Relaxed point defects in AgRhS2 (P21/m)

Each is one defect in a periodic cell, named by the atoms that it adds and removes. Nearby atoms may have rearranged, and its site needn't be the most stable one. Unless it was free, the lattice is the bulk crystal's, which may come from another functional.

S in place of one Rh atom (Ag16Rh15S33, charge -1), relaxed in r2SCAN:
64
Lattice="-4.0848 7.0674 -7.1412 -4.0848 -7.0674 -7.1412 -12.2536 0 0.0045" pbc="T T T"
S -15.615 -1.177 -12.149
S -9.641 -0.892 -11.864
S -18.93 0.947 -11.908
S -12.784 0.868 -11.919
Rh -16.78 -2.695 -10.78
Rh -13.753 -0.952 -10.752
Rh -10.68 -2.652 -10.653
Rh -7.596 -0.847 -10.675
Rh -10.717 0.882 -10.727
Rh -13.854 2.608 -10.687
Rh -7.705 2.709 -10.685
S -16.807 0.833 -10.621
S -11.704 -4.43 -9.474
S -5.589 -4.409 -9.538
S -14.786 -2.683 -9.525
S -8.618 -2.635 -9.48
S -11.731 -0.858 -9.482
S -5.486 -0.913 -9.542
S -14.858 0.759 -9.544
S -8.695 0.92 -9.501
S -11.755 2.647 -9.538
S -14.867 4.412 -9.494
S -8.768 4.448 -9.526
S -5.817 2.939 -9.293
Ag -11.324 5.699 -7.3
Ag -5.506 -4.435 -7.173
Ag -5.377 -0.994 -7.172
Ag -14.921 0.644 -7.158
Ag -11.495 2.773 -7.166
Ag -15.098 -6.226 -7.123
Ag -8.793 -6.128 -7.146
Ag -11.542 -4.277 -7.112
Ag -8.828 -2.75 -7.127
Ag -14.946 -2.572 -7.143
Ag -11.652 -0.891 -7.125
Ag -8.827 0.995 -7.135
Ag -8.717 4.352 -7.133
Ag -14.951 4.556 -7.135
Ag -5.497 6.124 -7.114
Ag -5.944 3.226 -7.003
S -11.788 -4.378 -4.762
S -5.618 -4.437 -4.811
S -8.761 -2.708 -4.764
S -14.857 -2.612 -4.757
S -11.755 -0.903 -4.767
S -5.615 -0.888 -4.811
S -14.821 0.873 -4.789
S -8.691 0.853 -4.772
S -11.677 2.593 -4.797
S -14.785 4.447 -4.777
S -5.606 2.68 -4.731
S -8.6 4.359 -4.741
Rh -6.671 -2.663 -3.634
Rh -9.733 -0.912 -3.569
Rh -3.607 -0.859 -3.552
Rh -12.763 0.876 -3.589
Rh -6.633 0.882 -3.589
Rh -3.558 2.673 -3.578
Rh -12.822 -2.616 -3.539
Rh -9.672 2.611 -3.547
S -7.654 -0.909 -2.43
S -1.554 -0.834 -2.354
S -10.752 0.86 -2.353
S -4.611 0.923 -2.373

S in place of one Rh atom (Ag16Rh15S33, charge +2, atomic moments summing to 0.8 μB), relaxed in r2SCAN:
64
Lattice="-4.0848 7.0674 -7.1412 -4.0848 -7.0674 -7.1412 -12.2536 0 0.0045" pbc="T T T"
S -15.786 -0.918 -11.918
S -9.668 -0.881 -11.909
S -18.964 0.886 -11.91
S -12.78 0.878 -11.909
Rh -16.846 -2.636 -10.711
Rh -10.717 -2.648 -10.731
Rh -13.807 -0.874 -10.682
Rh -7.653 -0.874 -10.679
S -16.84 0.879 -10.7
Rh -10.716 0.881 -10.723
Rh -13.806 2.638 -10.684
Rh -7.649 2.636 -10.676
S -11.722 -4.412 -9.52
S -5.59 -4.419 -9.508
S -14.827 -2.649 -9.482
S -8.702 -2.642 -9.504
S -11.732 -0.887 -9.515
S -5.609 -0.898 -9.49
S -14.798 0.881 -9.482
S -8.711 0.882 -9.482
S -11.735 2.648 -9.509
S -5.608 2.661 -9.496
S -14.825 4.416 -9.486
S -8.706 4.41 -9.491
Ag -11.544 -4.417 -7.154
Ag -14.985 -6.19 -7.139
Ag -8.842 -6.206 -7.134
Ag -5.41 -4.425 -7.135
Ag -14.963 -2.664 -7.119
Ag -8.855 -2.647 -7.128
Ag -11.613 -0.906 -7.139
Ag -5.418 -0.825 -7.124
Ag -15.011 0.868 -7.111
Ag -8.875 0.878 -7.118
Ag -5.396 2.544 -7.129
Ag -11.608 2.67 -7.133
Ag -14.964 4.431 -7.12
Ag -8.906 4.438 -7.125
Ag -11.58 6.226 -7.15
Ag -5.399 6.207 -7.141
S -11.702 -4.391 -4.784
S -5.585 -4.421 -4.759
S -14.825 -2.658 -4.755
S -8.703 -2.664 -4.754
S -11.733 -0.893 -4.762
S -5.595 -0.89 -4.761
S -8.706 0.881 -4.755
S -5.587 2.64 -4.768
S -11.731 2.654 -4.758
S -14.824 4.416 -4.754
S -8.707 4.425 -4.756
S -14.832 0.876 -4.745
Rh -12.755 -2.672 -3.576
Rh -6.634 -2.658 -3.583
Rh -12.76 0.88 -3.579
Rh -6.632 0.881 -3.584
Rh -9.71 -0.887 -3.544
Rh -3.581 -0.889 -3.54
Rh -3.578 2.65 -3.541
Rh -9.708 2.654 -3.541
S -7.647 -0.881 -2.374
S -1.505 -0.887 -2.37
S -10.738 0.884 -2.362
S -4.617 0.881 -2.358

Ag in place of one S atom (Ag17Rh16S31, charge +1), loosely relaxed in r2SCAN:
64
Lattice="-4.0848 7.0674 -7.1412 -4.0848 -7.0674 -7.1412 -12.2536 0 0.0045" pbc="T T T"
Ag -18.813 0.852 -12.434
S -15.794 -0.887 -11.904
S -9.654 -0.884 -11.917
S -12.766 0.872 -11.893
Rh -16.826 -2.65 -10.717
Rh -10.683 -2.64 -10.705
Rh -13.778 -0.879 -10.669
Rh -7.621 -0.858 -10.667
Rh -16.835 0.878 -10.665
Rh -10.698 0.877 -10.723
Rh -13.779 2.633 -10.676
Rh -7.613 2.61 -10.681
S -11.688 -4.417 -9.499
S -5.613 -4.371 -9.495
S -14.815 -2.655 -9.485
S -8.656 -2.627 -9.503
S -11.698 -0.876 -9.492
S -5.59 -0.875 -9.521
S -14.808 0.88 -9.483
S -8.659 0.882 -9.515
S -11.703 2.634 -9.493
S -5.588 2.637 -9.527
S -14.806 4.404 -9.489
S -8.643 4.371 -9.505
Ag -16.147 -5.91 -7.569
Ag -8.826 -6.182 -7.125
Ag -11.531 -4.426 -7.133
Ag -5.79 -4 -7.117
Ag -15.011 -2.69 -7.123
Ag -8.71 -2.657 -7.117
Ag -5.478 -0.942 -7.14
Ag -11.534 -0.849 -7.122
Ag -14.991 0.903 -7.109
Ag -8.805 0.896 -7.134
Ag -11.566 2.623 -7.125
Ag -5.485 2.714 -7.147
Ag -14.968 4.349 -7.124
Ag -8.732 4.351 -7.121
Ag -5.552 5.93 -7.134
Ag -11.51 6.164 -7.127
S -11.715 -4.44 -4.767
S -5.583 -4.428 -4.772
S -14.798 -2.673 -4.762
S -11.692 -0.884 -4.751
S -5.575 -0.907 -4.762
S -8.67 0.876 -4.755
S -11.699 2.643 -4.754
S -5.584 2.657 -4.771
S -14.802 4.427 -4.762
S -8.658 -2.668 -4.735
S -14.81 0.878 -4.737
S -8.662 4.424 -4.741
Rh -12.733 -2.664 -3.58
Rh -6.589 -2.676 -3.556
Rh -12.72 0.879 -3.567
Rh -6.608 0.878 -3.581
Rh -9.673 -0.894 -3.525
Rh -3.558 -0.906 -3.541
Rh -9.678 2.652 -3.53
Rh -3.568 2.664 -3.542
S -1.499 -0.915 -2.365
S -10.68 0.889 -2.362
S -4.592 0.878 -2.357
S -7.6 -0.889 -2.35

Ag in place of one S atom (Ag17Rh16S31, charge -1), loosely relaxed in r2SCAN:
64
Lattice="-4.0848 7.0674 -7.1412 -4.0848 -7.0674 -7.1412 -12.2536 0 0.0045" pbc="T T T"
Ag -19.045 0.913 -12.428
S -15.863 -0.858 -11.881
S -9.684 -0.844 -11.923
S -12.825 0.873 -11.893
Rh -16.89 -2.632 -10.705
Rh -10.733 -2.615 -10.733
Rh -13.839 -0.855 -10.652
Rh -16.937 0.905 -10.674
Rh -10.735 0.895 -10.723
Rh -13.854 2.651 -10.706
Rh -7.694 -0.857 -10.631
Rh -7.663 2.626 -10.612
S -11.777 -4.393 -9.537
S -5.625 -4.414 -9.494
S -14.869 -2.636 -9.479
S -8.736 -2.616 -9.496
S -11.742 -0.862 -9.509
S -5.648 -0.854 -9.501
S -14.897 0.915 -9.49
S -8.712 0.886 -9.501
S -11.783 2.665 -9.53
S -5.638 2.657 -9.496
S -14.863 4.403 -9.517
S -8.77 4.443 -9.466
Ag -11.712 -4.497 -7.158
Ag -11.707 2.764 -7.164
Ag -8.971 -6.364 -7.112
Ag -5.39 -4.521 -7.132
Ag -15.026 -2.614 -7.102
Ag -8.909 -2.55 -7.135
Ag -11.602 -0.893 -7.149
Ag -5.478 -0.816 -7.131
Ag -8.837 0.787 -7.142
Ag -15.072 0.964 -7.113
Ag -5.448 2.564 -7.127
Ag -14.902 4.283 -7.111
Ag -8.972 4.681 -7.118
Ag -11.619 6.155 -7.117
Ag -4.936 6.519 -7.12
S -11.816 -4.426 -4.782
S -5.577 -4.427 -4.769
S -8.74 -2.658 -4.777
S -11.782 -0.879 -4.792
S -5.633 -0.881 -4.761
S -8.735 0.899 -4.787
S -11.787 2.691 -4.802
S -5.621 2.654 -4.76
S -8.729 4.495 -4.765
S -14.871 -2.653 -4.725
S -14.907 0.891 -4.738
S -14.867 4.406 -4.733
Rh -12.804 -2.636 -3.573
Rh -6.674 -2.649 -3.591
Rh -9.758 -0.854 -3.578
Rh -12.816 0.896 -3.62
Rh -6.676 0.892 -3.584
Rh -9.752 2.683 -3.596
Rh -3.631 -0.883 -3.513
Rh -3.625 2.663 -3.505
S -10.793 0.961 -2.457
S -7.692 -0.873 -2.374
S -1.525 -0.848 -2.336
S -4.679 0.875 -2.327
Ag -10.154 -0.141 -0.41

Ag in place of one Rh atom (Ag17Rh15S32, charge -2), loosely relaxed in r2SCAN:
64
Lattice="-4.0848 7.0674 -7.1412 -4.0848 -7.0674 -7.1412 -12.2536 0 0.0045" pbc="T T T"
S -15.726 -1.033 -12
S -19.068 0.888 -11.985
S -9.711 -0.899 -11.925
S -12.777 0.879 -11.911
Rh -16.852 -2.69 -10.727
Rh -10.72 -2.667 -10.723
Rh -13.761 -0.9 -10.696
Rh -7.693 -0.904 -10.7
Ag -16.852 0.881 -10.68
Rh -10.722 0.883 -10.732
Rh -13.759 2.656 -10.691
Rh -7.691 2.677 -10.708
S -11.713 -4.415 -9.506
S -5.629 -4.434 -9.526
S -14.827 -2.658 -9.505
S -8.691 -2.663 -9.511
S -11.714 -0.89 -9.519
S -8.703 0.892 -9.511
S -11.715 2.649 -9.506
S -14.827 4.428 -9.506
S -8.692 4.437 -9.507
S -5.692 -1.026 -9.426
S -14.63 0.87 -9.405
S -5.704 2.826 -9.435
Ag -15.249 -6.184 -7.164
Ag -5.559 -4.373 -7.153
Ag -11.41 -4.101 -7.174
Ag -11.455 5.902 -7.179
Ag -5.529 6.12 -7.154
Ag -8.825 -6.163 -7.142
Ag -14.967 -2.658 -7.139
Ag -8.663 -2.627 -7.136
Ag -5.848 -1.387 -7.11
Ag -11.674 -0.789 -7.147
Ag -14.208 0.807 -7.094
Ag -8.807 0.912 -7.137
Ag -11.672 2.509 -7.136
Ag -5.817 3.093 -7.114
Ag -8.68 4.339 -7.134
Ag -14.985 4.497 -7.14
S -11.653 -4.304 -4.854
S -5.629 -4.405 -4.78
S -14.828 -2.642 -4.775
S -8.678 -2.642 -4.762
S -11.713 -0.857 -4.773
S -5.627 -0.904 -4.787
S -14.787 0.877 -4.785
S -8.692 0.883 -4.76
S -11.718 2.619 -4.764
S -5.62 2.66 -4.795
S -14.829 4.417 -4.774
S -8.679 4.385 -4.762
Rh -12.763 -2.61 -3.594
Rh -6.633 -2.638 -3.569
Rh -9.699 -0.882 -3.551
Rh -3.581 -0.882 -3.574
Rh -12.763 0.881 -3.569
Rh -6.635 0.882 -3.591
Rh -3.581 2.65 -3.577
Rh -9.7 2.642 -3.543
S -7.636 -0.881 -2.363
S -1.538 -0.868 -2.387
S -4.612 0.887 -2.377
S -10.744 0.88 -2.346

Ag in place of one Rh atom (Ag17Rh15S32, charge -1, atomic moments summing to 0.8 μB), loosely relaxed in r2SCAN:
64
Lattice="-4.0848 7.0674 -7.1412 -4.0848 -7.0674 -7.1412 -12.2536 0 0.0045" pbc="T T T"
S -19.1 0.852 -12.007
S -15.769 -0.958 -11.939
S -9.717 -0.912 -11.928
S -12.775 0.884 -11.906
Rh -16.866 -2.667 -10.712
Rh -10.727 -2.672 -10.719
Rh -13.771 -0.878 -10.686
Rh -7.705 -0.913 -10.704
Ag -16.851 0.881 -10.72
Rh -10.72 0.88 -10.735
Rh -13.748 2.66 -10.686
Rh -7.686 2.654 -10.718
S -11.726 -4.423 -9.52
S -5.626 -4.423 -9.521
S -8.709 -2.682 -9.505
S -14.831 -2.647 -9.501
S -11.716 -0.889 -9.524
S -8.704 0.882 -9.513
S -11.699 2.649 -9.501
S -5.657 2.73 -9.494
S -14.817 4.427 -9.505
S -8.67 4.427 -9.499
S -5.714 -0.992 -9.436
S -14.644 0.904 -9.4
Ag -15.283 -6.19 -7.186
Ag -11.415 -4.169 -7.187
Ag -5.505 6.076 -7.155
Ag -8.823 -6.177 -7.14
Ag -5.556 -4.333 -7.146
Ag -14.941 -2.662 -7.138
Ag -8.657 -2.698 -7.131
Ag -5.771 -1.264 -7.105
Ag -11.687 -0.784 -7.149
Ag -14.4 0.84 -7.08
Ag -8.796 0.908 -7.143
Ag -11.667 2.503 -7.133
Ag -5.693 2.935 -7.146
Ag -8.649 4.425 -7.133
Ag -14.961 4.458 -7.136
Ag -11.537 6.092 -7.146
S -11.618 -4.314 -4.852
S -5.625 -4.398 -4.771
S -14.819 -2.66 -4.776
S -8.659 -2.641 -4.756
S -11.719 -0.865 -4.772
S -5.609 -0.896 -4.773
S -14.807 0.873 -4.764
S -8.694 0.888 -4.77
S -11.73 2.638 -4.764
S -5.615 2.648 -4.795
S -14.835 4.41 -4.768
S -8.692 4.406 -4.768
Rh -12.75 -2.637 -3.601
Rh -6.62 -2.636 -3.552
Rh -9.698 -0.877 -3.558
Rh -3.57 -0.895 -3.567
Rh -12.764 0.882 -3.565
Rh -6.635 0.88 -3.592
Rh -3.585 2.645 -3.574
Rh -9.709 2.65 -3.553
S -7.64 -0.868 -2.36
S -1.523 -0.894 -2.383
S -10.741 0.883 -2.365
S -4.61 0.877 -2.373

Rh in place of one S atom (Ag16Rh17S31, charge +1, atomic moments summing to 2 μB), loosely relaxed in r2SCAN:
64
Lattice="-4.0848 7.0674 -7.1412 -4.0848 -7.0674 -7.1412 -12.2536 0 0.0045" pbc="T T T"
S -15.81 -0.887 -11.922
S -9.682 -0.886 -11.929
S -18.915 0.884 -11.907
S -12.827 0.882 -11.939
Rh -10.74 0.885 -10.765
Rh -10.717 -2.655 -10.731
Rh -16.848 -2.649 -10.74
Rh -13.798 -0.882 -10.697
Rh -7.649 -0.898 -10.724
Rh -16.842 0.885 -10.735
Rh -13.796 2.649 -10.698
Rh -7.661 2.667 -10.724
S -11.717 -4.405 -9.499
S -5.595 -4.417 -9.527
S -8.7 -2.653 -9.503
S -14.84 -2.63 -9.512
S -11.722 -0.884 -9.515
S -5.6 -0.876 -9.523
S -14.833 0.885 -9.508
Rh -8.707 0.881 -9.55
S -5.6 2.647 -9.519
S -11.719 2.659 -9.516
S -14.838 4.401 -9.506
S -8.703 4.422 -9.507
Ag -8.876 -6.191 -7.153
Ag -5.444 -4.415 -7.161
Ag -14.996 -2.57 -7.155
Ag -15.001 4.366 -7.151
Ag -5.435 6.188 -7.159
Ag -15.022 -6.187 -7.129
Ag -11.539 -4.393 -7.139
Ag -8.832 -2.601 -7.132
Ag -11.55 -0.869 -7.143
Ag -5.486 -0.867 -7.149
Ag -15.014 0.881 -7.136
Ag -11.489 2.617 -7.148
Ag -5.482 2.634 -7.145
Ag -8.842 4.375 -7.133
Ag -11.538 6.148 -7.139
Ag -8.948 0.872 -7.01
S -11.723 -4.417 -4.777
S -5.598 -4.417 -4.789
S -14.806 -2.612 -4.805
S -8.701 -2.641 -4.762
S -11.712 -0.887 -4.767
S -5.599 -0.878 -4.778
S -14.825 0.884 -4.766
S -11.703 2.646 -4.779
S -5.602 2.64 -4.774
S -14.817 4.372 -4.798
S -8.699 4.407 -4.759
S -8.695 0.88 -4.676
Rh -12.755 -2.651 -3.594
Rh -6.633 -2.644 -3.594
Rh -3.569 -0.878 -3.565
Rh -12.753 0.883 -3.594
Rh -6.624 0.882 -3.565
Rh -3.574 2.642 -3.562
Rh -9.708 -0.889 -3.523
Rh -9.708 2.658 -3.525
S -7.631 -0.894 -2.357
S -1.507 -0.876 -2.386
S -4.601 0.881 -2.365
S -10.755 0.886 -2.346

Rh in place of one S atom (Ag16Rh17S31, charge +3), loosely relaxed in r2SCAN:
64
Lattice="-4.0848 7.0674 -7.1412 -4.0848 -7.0674 -7.1412 -12.2536 0 0.0045" pbc="T T T"
S -12.839 0.85 -11.969
S -15.83 -0.897 -11.919
S -9.67 -0.861 -11.903
S -18.914 0.88 -11.904
Rh -10.778 0.925 -10.779
Rh -7.634 2.699 -10.784
Rh -16.9 -2.654 -10.731
Rh -10.713 -2.643 -10.731
Rh -13.812 -0.88 -10.705
Rh -7.607 -0.908 -10.717
Rh -16.839 0.892 -10.727
Rh -13.769 2.618 -10.684
Rh -8.707 0.89 -9.575
S -11.719 -4.403 -9.503
S -5.61 -4.427 -9.514
S -14.862 -2.626 -9.524
S -8.695 -2.64 -9.5
S -11.717 -0.867 -9.516
S -5.596 -0.838 -9.502
S -14.833 0.879 -9.499
S -5.603 2.644 -9.524
S -11.692 2.681 -9.487
S -14.833 4.387 -9.52
S -8.679 4.412 -9.504
Ag -8.905 -6.235 -7.167
Ag -5.448 -4.439 -7.158
Ag -15.04 -2.52 -7.173
Ag -15.032 4.302 -7.169
Ag -15.03 -6.197 -7.129
Ag -11.507 -4.394 -7.139
Ag -8.824 -2.603 -7.126
Ag -11.528 -0.85 -7.147
Ag -5.488 -0.861 -7.136
Ag -15.027 0.867 -7.137
Ag -5.486 2.626 -7.145
Ag -11.473 2.665 -7.127
Ag -8.821 4.386 -7.13
Ag -11.546 6.102 -7.137
Ag -5.436 6.226 -7.138
Ag -8.973 0.859 -7.028
S -11.707 -4.416 -4.768
S -5.577 -4.418 -4.799
S -8.677 -2.654 -4.752
S -14.794 -2.587 -4.831
S -11.698 -0.883 -4.768
S -5.588 -0.879 -4.773
S -14.815 0.882 -4.779
S -5.608 2.642 -4.768
S -11.713 2.659 -4.763
S -14.851 4.341 -4.818
S -8.692 4.408 -4.753
S -8.7 0.881 -4.681
Rh -12.765 -2.637 -3.592
Rh -6.602 -2.647 -3.575
Rh -3.545 -0.869 -3.561
Rh -12.764 0.878 -3.593
Rh -6.624 0.872 -3.558
Rh -3.574 2.616 -3.561
Rh -9.708 -0.896 -3.524
Rh -9.717 2.667 -3.52
S -7.636 -0.899 -2.355
S -1.503 -0.876 -2.37
S -4.621 0.871 -2.365
S -10.757 0.884 -2.348

Rh in place of one S atom (Ag16Rh17S31, charge +5), loosely relaxed in r2SCAN:
64
Lattice="-4.0848 7.0674 -7.1412 -4.0848 -7.0674 -7.1412 -12.2536 0 0.0045" pbc="T T T"
S -15.811 -0.911 -11.934
S -9.683 -0.834 -11.943
S -12.799 0.881 -11.916
Rh -18.91 0.885 -11.8
Rh -16.828 -2.67 -10.731
Rh -10.669 -2.655 -10.729
Rh -13.769 -0.878 -10.691
Rh -7.708 -0.934 -10.665
Rh -16.758 0.887 -10.712
Rh -10.732 0.907 -10.742
Rh -13.813 2.623 -10.678
Rh -7.679 2.702 -10.632
S -11.72 -4.396 -9.543
S -5.58 -4.425 -9.5
S -14.818 -2.657 -9.507
S -8.702 -2.719 -9.453
S -11.696 -0.879 -9.53
S -5.608 -0.88 -9.539
S -8.703 0.888 -9.51
S -11.734 2.669 -9.529
S -5.579 2.656 -9.527
S -14.833 4.42 -9.5
S -8.737 4.49 -9.488
S -14.767 0.854 -9.425
Ag -15.15 -6.192 -7.22
Ag -11.602 -4.43 -7.173
Ag -11.579 -0.844 -7.16
Ag -5.452 -0.82 -7.169
Ag -5.401 2.58 -7.151
Ag -11.599 2.696 -7.167
Ag -5.394 6.246 -7.168
Ag -8.897 -6.197 -7.125
Ag -5.363 -4.461 -7.13
Ag -8.93 -2.79 -7.105
Ag -14.977 -2.667 -7.129
Ag -14.955 0.886 -7.099
Ag -8.882 0.851 -7.145
Ag -15.001 4.384 -7.126
Ag -8.917 4.537 -7.12
Ag -11.593 6.136 -7.15
S -11.762 -4.408 -4.811
S -5.575 -4.423 -4.765
S -8.727 -2.7 -4.752
S -11.705 -0.879 -4.793
S -5.586 -0.879 -4.802
S -14.787 0.886 -4.767
S -8.672 0.867 -4.785
S -5.563 2.632 -4.776
S -11.694 2.661 -4.806
S -14.825 4.411 -4.753
S -8.667 4.434 -4.759
S -14.811 -2.656 -4.749
Rh -12.744 -2.633 -3.601
Rh -6.661 -2.612 -3.599
Rh -9.675 -0.903 -3.574
Rh -3.597 -0.831 -3.562
Rh -12.742 0.907 -3.628
Rh -6.622 0.87 -3.571
Rh -9.671 2.655 -3.595
Rh -3.569 2.595 -3.503
S -7.651 -0.864 -2.365
S -1.505 -0.862 -2.398
S -10.728 0.894 -2.427
S -4.644 0.882 -2.339

Rh in place of one S atom (Ag16Rh17S31, charge -1), relaxed in r2SCAN:
64
Lattice="-4.0848 7.0674 -7.1412 -4.0848 -7.0674 -7.1412 -12.2536 0 0.0045" pbc="T T T"
S -15.802 -0.879 -11.906
S -9.668 -0.888 -11.911
Rh -18.913 0.895 -11.896
S -12.788 0.881 -11.897
Rh -16.844 -2.653 -10.727
Rh -10.719 -2.656 -10.733
Rh -13.783 -0.884 -10.676
Rh -7.672 -0.919 -10.652
Rh -16.805 0.881 -10.697
Rh -10.706 0.885 -10.733
Rh -13.784 2.65 -10.677
Rh -7.682 2.692 -10.649
S -11.747 -4.423 -9.534
S -5.59 -4.427 -9.511
S -14.821 -2.664 -9.5
S -8.749 -2.714 -9.452
S -11.708 -0.885 -9.52
S -5.601 -0.869 -9.537
S -8.677 0.887 -9.532
S -5.601 2.636 -9.533
S -11.711 2.661 -9.52
S -14.821 4.431 -9.502
S -8.751 4.488 -9.455
S -14.75 0.882 -9.436
Ag -14.932 -6.192 -7.252
Ag -11.572 -0.881 -7.159
Ag -5.391 -0.874 -7.164
Ag -8.86 0.888 -7.17
Ag -5.405 2.638 -7.16
Ag -11.587 2.666 -7.159
Ag -8.905 -6.193 -7.126
Ag -11.636 -4.477 -7.148
Ag -5.295 -4.513 -7.141
Ag -8.95 -2.804 -7.114
Ag -14.975 -2.744 -7.122
Ag -14.911 0.879 -7.098
Ag -14.968 4.492 -7.122
Ag -8.934 4.546 -7.115
Ag -11.656 6.259 -7.147
Ag -5.311 6.271 -7.138
S -11.725 -4.431 -4.766
S -5.583 -4.413 -4.775
S -8.705 -2.676 -4.773
S -11.735 -0.895 -4.801
S -5.591 -0.882 -4.79
S -14.838 0.883 -4.751
S -8.7 0.882 -4.81
S -5.593 2.647 -4.788
S -11.736 2.655 -4.8
S -8.702 4.44 -4.776
S -14.832 -2.64 -4.746
S -14.831 4.406 -4.744
Rh -12.759 -2.651 -3.586
Rh -6.635 -2.644 -3.595
Rh -9.714 -0.882 -3.588
Rh -12.761 0.881 -3.611
Rh -6.644 0.884 -3.607
Rh -9.712 2.65 -3.587
Rh -3.592 -0.871 -3.534
Rh -3.596 2.643 -3.531
S -7.667 -0.87 -2.388
S -1.506 -0.87 -2.368
S -10.733 0.886 -2.45
S -4.642 0.883 -2.358

Rh in place of one S atom (Ag16Rh17S31, charge +2, atomic moments summing to 2.8 μB), loosely relaxed in r2SCAN:
64
Lattice="-4.0848 7.0674 -7.1412 -4.0848 -7.0674 -7.1412 -12.2536 0 0.0045" pbc="T T T"
S -15.811 -0.898 -11.921
S -9.678 -0.885 -11.932
S -18.905 0.882 -11.907
S -12.828 0.876 -11.942
Rh -10.743 0.882 -10.768
Rh -16.861 -2.659 -10.741
Rh -10.717 -2.653 -10.732
Rh -13.802 -0.883 -10.698
Rh -7.638 -0.91 -10.73
Rh -16.83 0.879 -10.734
Rh -13.789 2.64 -10.692
Rh -7.636 2.677 -10.716
Rh -8.701 0.885 -9.568
S -11.722 -4.406 -9.498
S -5.604 -4.419 -9.52
S -14.848 -2.631 -9.515
S -8.707 -2.637 -9.502
S -11.714 -0.881 -9.517
S -5.599 -0.865 -9.518
S -14.825 0.884 -9.501
S -5.584 2.639 -9.517
S -11.709 2.663 -9.51
S -14.84 4.4 -9.512
S -8.701 4.41 -9.499
Ag -8.879 -6.198 -7.154
Ag -5.434 -4.429 -7.155
Ag -15.01 -2.573 -7.162
Ag -14.995 4.362 -7.158
Ag -5.429 6.204 -7.16
Ag -15.021 -6.187 -7.131
Ag -11.53 -4.398 -7.139
Ag -8.828 -2.599 -7.128
Ag -5.48 -0.87 -7.145
Ag -11.534 -0.841 -7.147
Ag -15.024 0.873 -7.135
Ag -11.512 2.65 -7.145
Ag -5.459 2.632 -7.142
Ag -8.835 4.389 -7.127
Ag -11.536 6.133 -7.14
Ag -8.994 0.909 -7.019
S -11.716 -4.419 -4.774
S -5.585 -4.416 -4.785
S -14.806 -2.602 -4.816
S -8.696 -2.645 -4.756
S -11.703 -0.886 -4.771
S -5.604 -0.877 -4.776
S -14.835 0.88 -4.768
S -11.706 2.647 -4.774
S -5.603 2.639 -4.769
S -14.817 4.358 -4.806
S -8.697 4.402 -4.753
S -8.701 0.879 -4.681
Rh -12.762 -2.645 -3.6
Rh -6.624 -2.645 -3.588
Rh -3.574 -0.879 -3.56
Rh -12.772 0.878 -3.606
Rh -6.631 0.882 -3.568
Rh -3.578 2.638 -3.553
Rh -9.71 -0.89 -3.521
Rh -9.715 2.657 -3.524
S -7.631 -0.895 -2.357
S -1.517 -0.884 -2.385
S -4.612 0.878 -2.365
S -10.768 0.883 -2.35

Rh in place of one Ag atom (Ag15Rh17S32, charge +2, atomic moments summing to 1.8 μB), loosely relaxed in r2SCAN:
64
Lattice="-4.0848 7.0674 -7.1412 -4.0848 -7.0674 -7.1412 -12.2536 0 0.0045" pbc="T T T"
S -18.893 0.891 -12.049
S -15.82 -0.901 -11.911
S -9.677 -0.852 -11.932
S -12.813 0.885 -11.905
Rh -10.71 -2.646 -10.752
Rh -16.872 0.891 -10.757
Rh -16.832 -2.662 -10.697
Rh -13.809 -0.891 -10.679
Rh -7.653 -0.84 -10.708
Rh -10.734 0.884 -10.73
Rh -7.652 2.609 -10.679
Rh -13.816 2.68 -10.699
S -11.72 -4.416 -9.53
S -5.58 -4.431 -9.498
S -14.802 -2.688 -9.482
S -8.692 -2.624 -9.529
S -11.737 -0.892 -9.523
S -5.598 -0.861 -9.513
S -14.844 0.904 -9.514
S -8.737 0.874 -9.498
S -5.597 2.639 -9.506
S -11.744 2.668 -9.524
S -8.711 4.401 -9.534
S -14.819 4.461 -9.494
Ag -11.737 -4.434 -7.159
Ag -11.592 -0.892 -7.156
Ag -5.524 -0.66 -7.153
Ag -8.9 -6.201 -7.137
Rh -14.966 -6.104 -7.135
Ag -5.231 -4.679 -7.137
Ag -14.768 -3.201 -7.127
Ag -8.901 -2.515 -7.146
Ag -8.836 0.849 -7.14
Ag -14.974 0.959 -7.132
Ag -5.425 2.532 -7.145
Ag -11.609 2.656 -7.148
Ag -8.936 4.374 -7.146
Ag -14.887 4.61 -7.121
Ag -11.693 6.213 -7.148
Ag -5.218 6.411 -7.147
S -11.739 -4.413 -4.788
S -5.59 -4.439 -4.78
S -14.802 -2.706 -4.765
S -8.714 -2.617 -4.759
S -11.731 -0.895 -4.787
S -5.583 -0.87 -4.79
S -14.807 0.88 -4.751
S -8.656 0.884 -4.787
S -11.726 2.639 -4.772
S -5.567 2.649 -4.783
S -8.719 4.411 -4.763
S -14.804 4.436 -4.746
Rh -12.762 -2.655 -3.575
Rh -6.64 -2.643 -3.611
Rh -3.559 -0.906 -3.565
Rh -9.726 -0.827 -3.562
Rh -12.739 0.862 -3.568
Rh -6.607 0.891 -3.597
Rh -3.551 2.653 -3.55
Rh -9.702 2.612 -3.546
S -7.65 -0.867 -2.385
S -1.503 -0.882 -2.362
S -4.596 0.876 -2.367
S -10.765 0.919 -2.221
